Relaxed surfaces of CuGaBeS2Se (Cc)

Miller indices refer to the conventional cell with roughly a = 6.4 Å, b = 11.1 Å, c = 6.4 Å, beta = 109.4°. A slab's termination, or an adsorbate's site, needn't be the most stable one. Unless it was free, the lattice is the bulk crystal's, which may come from another functional.

A (010) slab with CO added as an adsorbate (4 Be, 1 C, 4 Cu, 4 Ga, 1 O, 8 S and 4 Se atoms), relaxed in r2SCAN+rVV10 with the first 12 atoms held:
26
Lattice="6.3911 0 0 2.1436 6.0449 0 0 0 23.3078" pbc="T T F"
Se 6.445 2.366 5.709
S 4.343 5.344 5.796
Ga 0.277 0.171 6.383
Cu 4.373 3.217 6.382
Be 5.277 6.005 7.522
Be 7.4 3.022 7.598
S 7.249 5.16 7.58
S 2.984 2.142 7.708
Cu 6.284 0.025 9.273
S 6.373 2.294 9.365
Se 4.299 5.375 9.422
Ga 4.166 3.029 9.462
S 3.179 2.288 11.437
Ga 7.362 3.029 11.355
Se 7.49 5.374 11.379
Cu 3.083 0.018 11.535
S 6.206 2.159 13.12
Be 4.208 3.012 13.184
S 4.046 5.15 13.226
Be 8.468 6.002 13.264
Ga 3.472 0.163 14.413
Se 3.216 2.363 15.045
Cu 7.253 3.01 15.007
S 7.526 5.304 14.967
C 6.49 2.421 16.567
O 6.125 2.072 17.582

A (010) slab with CO added as an adsorbate (4 Be, 1 C, 4 Cu, 4 Ga, 1 O, 8 S and 4 Se atoms), relaxed in r2SCAN+rVV10 with the first 12 atoms held:
26
Lattice="6.3911 0 0 2.1436 6.0449 0 0 0 23.3078" pbc="T T F"
Se 6.445 2.366 5.709
S 4.343 5.344 5.796
Ga 0.277 0.171 6.383
Cu 4.373 3.217 6.382
Be 5.277 6.005 7.522
Be 7.4 3.022 7.598
S 7.249 5.16 7.58
S 2.984 2.142 7.708
Cu 6.284 0.025 9.273
S 6.373 2.294 9.365
Se 4.299 5.375 9.422
Ga 4.166 3.029 9.462
Ga 7.368 3.034 11.343
Se 7.501 5.378 11.399
Cu 3.096 0.044 11.492
S 3.187 2.301 11.453
S 6.191 2.15 13.115
Be 4.215 3.039 13.204
S 4.094 5.191 13.217
Be 8.485 6.009 13.287
Cu 1.18 3.222 14.453
Ga 3.39 0.096 14.671
S 7.572 5.356 15.042
Se 3.27 2.388 15.113
C 4.571 5.448 16.606
O 4.167 5.282 17.641

A (010) slab (4 Be, 4 Cu, 4 Ga, 8 S and 4 Se atoms), relaxed in r2SCAN+rVV10 with the first 12 atoms held:
24
Lattice="6.3911 0 0 2.1436 6.0449 0 0 0 23.3078" pbc="T T F"
Se 6.445 2.366 5.709
S 4.343 5.344 5.796
Ga 0.277 0.171 6.383
Cu 4.373 3.217 6.382
Be 5.277 6.005 7.522
Be 7.4 3.022 7.598
S 7.249 5.16 7.58
S 2.984 2.142 7.708
Cu 6.284 0.025 9.273
S 6.373 2.294 9.365
Se 4.299 5.375 9.422
Ga 4.166 3.029 9.462
Ga 7.36 3.028 11.349
S 3.177 2.294 11.443
Se 7.492 5.374 11.386
Cu 3.086 0.026 11.536
S 6.178 2.142 13.106
Be 4.204 3.021 13.21
S 4.05 5.158 13.228
Be 8.471 6.006 13.284
Ga 3.471 0.171 14.423
Cu 1.174 3.215 14.435
S 7.537 5.344 15.01
Se 3.251 2.367 15.099
